Relaxed structures: Zn0.4375Cd0.5625Se/Zn0.4375Cd0.3125Mg0.25S0.375Se0.625 on InP(001)

Each layer is strained to the substrate's lattice, and an alloy is one quasirandom cell.

Bulk Zn0.4375Cd0.3125Mg0.25S0.375Se0.625, strained in its (001) plane (5 Cd, 4 Mg, 6 S, 10 Se and 7 Zn atoms), relaxed in r2SCAN+rVV10:
32
Lattice="8.3226 0 0 0 8.3226 0 0 0 11.1544" pbc="T T T"
Mg 4.214 8.199 0.648
Mg 8.277 0.047 0.665
Zn 8.294 4.146 0.686
Cd 4.215 4.261 0.696
Se 1.972 4.275 2.088
Se 2.07 8.183 2.06
Se 6.371 4.165 2.226
Se 6.261 8.319 2.209
Cd 2.039 2.063 3.508
Zn 1.952 6.235 3.544
Zn 6.303 2.069 3.566
Zn 6.36 6.255 3.571
Se 4.144 6.28 4.733
Se 4.265 2.038 4.911
S 0.009 6.242 4.909
Se 8.236 2.09 5.075
Cd 4.172 4.219 6.342
Zn 8.3 4.296 6.296
Zn 0.033 8.203 6.25
Mg 4.106 8.264 6.324
S 1.939 4.241 7.595
S 6.37 4.307 7.649
S 1.982 8.245 7.574
Se 6.325 8.186 7.633
Cd 1.949 2.089 8.951
Cd 6.353 2.142 8.984
Mg 2.081 6.237 9.006
Zn 6.257 6.179 9.044
S 4.231 6.271 10.262
Se 4.145 2.036 10.424
Se 8.26 6.183 10.453
S 0.001 2.165 10.588

A superlattice of the two layers (21 Cd, 6 Mg, 7 S, 41 Se and 21 Zn atoms), relaxed in r2SCAN:
96
Lattice="8.3226 0 0 0 8.3226 0 0 0 34.5516" pbc="T T T"
Zn 0.018 4.207 0.672
Zn 0.019 8.231 0.666
Cd 4.161 8.277 0.7
Cd 4.158 4.169 0.813
Se 6.373 8.266 2.106
Se 1.969 0.077 2.158
Se 1.934 4.065 2.22
Se 6.403 4.191 2.167
Zn 2.001 2.045 3.639
Cd 6.312 2.043 3.679
Cd 2.027 6.261 3.693
Cd 6.319 6.259 3.78
Se 4.032 2.078 5.029
Se 0.13 1.958 5.223
Se 4.15 6.24 5.237
Se 0.037 6.353 5.409
Cd 0.039 4.097 6.748
Cd 4.091 4.09 6.745
Zn 0.043 0.052 6.77
Cd 4.099 0.069 6.752
Se 6.349 0.134 8.156
Se 1.955 0.013 8.304
Se 6.235 4.057 8.274
Se 2.057 4.168 8.415
Zn 2.023 2.061 9.684
Zn 6.308 2.061 9.664
Zn 2.006 6.28 9.697
Cd 6.306 6.292 9.677
Se 4.164 2.035 10.89
Se 4.04 6.295 11.029
Se 0.004 2.092 11.11
Se 0.113 6.268 11.255
Zn 0.034 0.072 12.538
Zn 0.035 4.131 12.529
Cd 4.088 4.115 12.479
Cd 4.084 0.061 12.616
Se 6.355 0.042 13.933
Se 6.323 4.148 13.876
Se 1.922 0.145 14.11
Se 1.966 4.041 14.05
Cd 6.273 2.119 15.547
Cd 2.011 6.23 15.522
Cd 6.3 6.233 15.45
Zn 1.996 2.119 15.578
Se 4.039 2.046 16.965
Se 4.185 6.319 16.996
Se 0.075 2.172 17.115
Se 8.281 6.183 17.161
Mg 4.168 0.018 18.535
Mg 8.316 0.018 18.504
Cd 4.187 4.184 18.522
Zn 8.301 4.173 18.547
Se 2.056 8.226 19.95
Se 6.271 0.023 20.017
Se 6.358 4.156 20.048
Se 1.968 4.278 19.952
Cd 2.024 2.095 21.403
Zn 6.322 2.071 21.395
Zn 1.96 6.247 21.388
Zn 6.341 6.264 21.38
Se 4.15 6.293 22.566
Se 4.282 2.044 22.743
S 8.319 6.246 22.729
Se 8.219 2.091 22.938
Zn 8.3 4.305 24.122
Zn 0.033 8.192 24.092
Mg 4.112 8.275 24.148
Cd 4.183 4.228 24.168
S 1.947 4.237 25.413
S 1.994 8.239 25.392
S 6.374 4.303 25.48
Se 6.32 8.185 25.457
Cd 1.967 2.081 26.773
Cd 6.353 2.137 26.812
Mg 2.091 6.23 26.814
Zn 6.255 6.178 26.862
S 4.231 6.268 28.068
Se 8.272 6.179 28.24
Se 4.152 2.017 28.259
S 0.011 2.142 28.402
Mg 8.298 0.017 29.623
Zn 8.3 4.145 29.623
Mg 4.235 8.17 29.622
Cd 4.217 4.261 29.654
Se 1.967 4.278 31.024
Se 2.086 8.141 31.005
Se 6.389 4.164 31.154
Se 6.285 8.267 31.167
Cd 2.059 2.043 32.397
Zn 6.325 2.055 32.458
Zn 1.949 6.214 32.509
Zn 6.384 6.211 32.556
Se 4.148 6.183 33.683
Se 4.285 2.097 33.767
S 0.033 6.22 33.919
Se 8.258 2.056 33.958
